Relaxed point defects in Sc2TeSe2 (Fddd)

Each is one defect in a periodic cell, named by the atoms that it adds and removes. Nearby atoms may have rearranged, and its site needn't be the most stable one. Unless it was free, the lattice is the bulk crystal's, which may come from another functional.

One interstitial Ag atom (AgSc24Se24Te12), relaxed in r2SCAN+rVV10 with the lattice free:
61
Lattice="-11.4925 0.0031 -0.0026 5.7436 -0.004 -11.646 -5.7431 -11.6688 -0.0037" pbc="T T T"
Ag -3.892 -10.634 -10.976
Sc -9.992 -10.715 -10.778
Sc -4.326 -6.774 -10.747
Sc 1.426 -2.977 -10.744
Se -1.215 -10.753 -10.598
Se -7.294 -10.664 -10.612
Se -7.046 -6.845 -10.606
Se -1.606 -6.789 -10.611
Se -1.291 -2.964 -10.61
Se -7.344 -2.888 -10.603
Sc -7.19 -4.872 -8.754
Te -4.326 -8.864 -8.685
Sc -7.213 -8.747 -8.68
Sc -1.43 -8.739 -8.74
Te -10.059 -8.632 -8.747
Te 1.429 -5.018 -8.711
Sc -1.444 -4.87 -8.695
Te -4.317 -4.725 -8.719
Te -4.311 -1.114 -8.737
Sc -7.172 -1.002 -8.666
Sc -1.46 -0.993 -8.747
Te 1.425 -0.872 -8.705
Se -12.788 -10.666 -6.853
Se -7.336 -10.74 -6.847
Se -7.033 -6.779 -6.837
Se -1.582 -6.843 -6.837
Se -7.336 -2.963 -6.834
Se -1.295 -2.895 -6.839
Sc -10.058 -10.703 -6.709
Sc -4.307 -6.782 -6.67
Sc 1.43 -2.946 -6.676
Sc -12.938 -8.76 -4.934
Sc -7.189 -4.873 -4.929
Sc -1.444 -0.98 -4.933
Se -10.208 -8.79 -4.805
Se -4.172 -8.722 -4.792
Se -4.458 -4.902 -4.79
Se -9.918 -4.831 -4.797
Se -4.174 -0.951 -4.802
Se 1.282 -1.014 -4.792
Sc -4.316 -10.707 -2.951
Sc -10.049 -6.777 -2.983
Sc -4.319 -2.954 -2.973
Te -12.935 -10.83 -2.9
Sc -10.066 -10.706 -2.92
Te -7.196 -10.579 -2.893
Te -7.189 -6.95 -2.905
Sc -4.315 -6.823 -2.87
Te -12.933 -6.674 -2.915
Te -1.442 -3.063 -2.909
Sc -10.059 -2.915 -2.874
Te -7.185 -2.792 -2.908
Se -10.246 -8.677 -1.064
Se -4.185 -8.798 -1.022
Se -9.916 -4.898 -1.032
Se -4.462 -4.84 -1.028
Se -4.182 -1.051 -1.046
Se -10.195 -0.948 -1.029
Sc -12.976 -8.732 -0.889
Sc -7.19 -4.869 -0.881
Sc -1.421 -1.006 -0.886
